Relaxed point defects in ScInRb2Se4 (R-3m)

Each is one defect in a periodic cell, named by the atoms that it adds and removes. Nearby atoms may have rearranged, and its site needn't be the most stable one. Unless it was free, the lattice is the bulk crystal's, which may come from another functional.

In in place of one Rb atom (In8Rb13Sc7Se28, charge +1, atomic moments summing to 0.6 μB), relaxed in r2SCAN:
56
Lattice="-10.1578 3.5188 0 -2.0316 10.5563 0 -2.0316 -1.1729 -15.8086" pbc="T T T"
Sc -8.127 2.35 -15.796
Se -12.19 4.701 -14.36
Se -4.06 4.693 -14.351
Se -12.19 11.737 -14.351
Se -6.09 1.174 -14.342
Se -8.125 4.704 -14.344
Se -10.16 8.216 -14.344
Se -6.092 8.208 -14.337
Rb -10.187 3.537 -11.953
Rb -6.086 3.525 -11.938
Rb -12.191 7.026 -11.921
Rb -8.115 7.046 -11.916
Rb -4.031 7.053 -11.945
Rb -6.081 10.529 -11.948
Rb -10.161 10.566 -11.92
Se -4.086 2.252 -9.401
Se -8.181 2.418 -9.42
Se -10.119 5.855 -9.371
Se -5.999 5.882 -9.398
Se -12.207 9.362 -9.37
Se -8.123 9.418 -9.368
Se -4.051 9.381 -9.369
In -6.228 1.223 -7.961
In -4.044 4.548 -7.951
In -2.005 1.182 -7.918
In -8.022 4.77 -7.948
In -10.159 8.206 -7.864
In -6.11 8.218 -7.919
In -12.177 11.704 -7.926
Se -6.099 3.505 -6.405
Se -2.052 3.501 -6.381
Se -8.116 7.026 -6.389
Se -10.156 10.57 -6.386
Se -10.218 3.471 -6.313
Se -4.064 7.115 -6.307
Se -6.012 10.507 -6.298
In -4.059 9.374 -4.752
Rb -4.058 2.307 -3.831
Rb -10.188 5.828 -3.84
Rb -6.074 5.89 -3.835
Rb -2.044 5.898 -3.84
Rb -8.086 9.373 -3.838
Rb -10.194 12.906 -3.828
Se -2.038 1.134 -1.453
Se -10.158 8.211 -1.451
Se -6.063 8.228 -1.455
Se -2.067 8.228 -1.456
Se -8.122 4.699 -1.435
Se -4.064 4.681 -1.435
Se -8.137 11.729 -1.432
Sc -2.032 3.505 -0.004
Sc -8.113 7.054 -0.002
Sc -4.06 7.051 -0.004
Sc -6.085 10.549 -0.002
Sc -10.171 10.562 -0.003
Sc -2.047 10.554 -0.009

One Rb vacancy (In16Rb31Sc16Se64, charge -1), relaxed in r2SCAN:
127
Lattice="-16.2525 0 0 -8.1262 -14.0751 0 -8.1262 4.6917 15.8086" pbc="T T T"
Sc -12.173 -7.027 0.004
Sc -8.126 -7.021 0.028
Sc -4.082 -7.027 0.004
Sc -10.145 -3.526 0.028
Sc -6.109 -3.526 0.028
Sc -8.127 -0.019 0.005
Se -20.306 -11.724 1.444
Se -16.254 -11.714 1.439
Se -12.201 -11.722 1.444
Se -8.127 -11.727 1.449
Se -18.273 -8.217 1.439
Se -14.234 -8.217 1.44
Se -16.255 -4.703 1.444
Se -14.221 -1.174 1.448
Se -2.034 -1.172 1.449
Se -10.169 -8.224 1.474
Se -6.085 -8.225 1.475
Se -12.208 -4.693 1.474
Se -8.127 -4.691 1.508
Se -4.046 -4.693 1.474
Se -10.166 -1.156 1.474
Se -6.088 -1.156 1.475
Rb -22.331 -12.893 3.907
Rb -18.27 -12.879 3.919
Rb -14.232 -12.878 3.919
Rb -10.173 -12.892 3.907
Rb -20.29 -9.384 3.919
Rb -16.252 -9.382 3.927
Rb -12.214 -9.382 3.919
Rb -8.126 -9.381 3.917
Rb -22.332 -5.873 3.934
Rb -18.272 -5.886 3.919
Rb -14.234 -5.885 3.919
Rb -10.172 -5.872 3.934
Rb -16.253 -2.363 3.907
Rb -12.187 -2.346 3.917
Rb -8.125 -2.328 3.934
Rb -4.065 -2.346 3.917
Se -16.25 0.002 6.317
Se -18.279 -10.553 6.424
Se -14.221 -10.554 6.425
Se -26.413 -10.533 6.376
Se -22.34 -10.533 6.377
Se -24.377 -7.034 6.399
Se -20.301 -7.044 6.41
Se -16.25 -7.039 6.424
Se -12.199 -7.043 6.409
Se -22.347 -3.52 6.399
Se -18.299 -3.533 6.376
Se -14.202 -3.532 6.376
Se -10.153 -3.518 6.399
Se -20.334 -0.006 6.377
Se -12.166 -0.004 6.376
Se -8.122 0.015 6.41
In -22.348 -8.211 7.907
In -18.288 -8.21 7.934
In -14.219 -8.209 7.933
In -10.16 -8.211 7.906
In -20.316 -4.693 7.907
In -16.254 -4.666 7.905
In -12.192 -4.692 7.907
In -8.127 -4.692 7.905
In -22.347 -1.173 7.907
In -18.272 -1.167 7.861
In -14.234 -1.166 7.861
In -10.158 -1.171 7.907
In -20.293 2.332 7.905
In -16.254 2.332 7.861
In -12.213 2.333 7.907
In -8.127 2.343 7.934
Se -16.256 -2.324 9.347
Se -18.266 1.158 9.347
Se -14.246 1.159 9.347
Se -24.384 -9.392 9.389
Se -20.339 -9.395 9.427
Se -16.256 -9.385 9.441
Se -12.175 -9.395 9.426
Se -22.356 -5.864 9.411
Se -10.159 -5.864 9.41
Se -18.289 -5.847 9.426
Se -14.225 -5.845 9.425
Se -8.13 -2.351 9.41
Se -20.312 -2.345 9.39
Se -12.2 -2.343 9.388
Se -10.179 1.161 9.427
Se -6.08 1.16 9.426
Rb -24.382 -7.058 11.876
Rb -28.442 -7.037 11.889
Rb -20.319 -7.037 11.889
Rb -16.253 -7.014 11.899
Rb -22.332 -3.509 11.877
Rb -10.177 -3.508 11.876
Rb -18.204 -3.377 11.889
Rb -14.302 -3.375 11.889
Rb -24.38 -0.002 11.889
Rb -20.153 -0.005 11.889
Rb -12.355 -0.001 11.889
Rb -18.202 3.375 11.889
Rb -14.307 3.378 11.889
Rb -22.331 3.507 11.899
Rb -10.18 3.507 11.899
Se -26.406 -8.23 14.34
Se -22.352 -8.228 14.339
Se -28.457 -4.678 14.34
Se -24.38 -4.691 14.33
Se -20.301 -4.678 14.339
Se -26.43 -1.167 14.34
Se -22.329 -1.168 14.339
Se -30.474 -8.21 14.355
Se -18.284 -8.21 14.354
Se -16.252 -4.682 14.37
Se -18.265 -1.162 14.417
Se -14.24 -1.161 14.417
Se -24.38 2.347 14.355
Se -20.308 2.34 14.369
Se -16.253 2.324 14.418
Se -12.199 2.343 14.369
Sc -20.324 -9.383 15.804
Sc -16.253 -9.382 15.805
Sc -26.414 -5.866 15.786
Sc -22.346 -5.865 15.786
Sc -18.287 -5.857 15.804
Sc -14.219 -5.857 15.804
Sc -24.38 -2.343 15.786
Sc -22.343 1.167 15.805
Sc -10.165 1.169 15.804
Sc -20.309 4.69 15.804
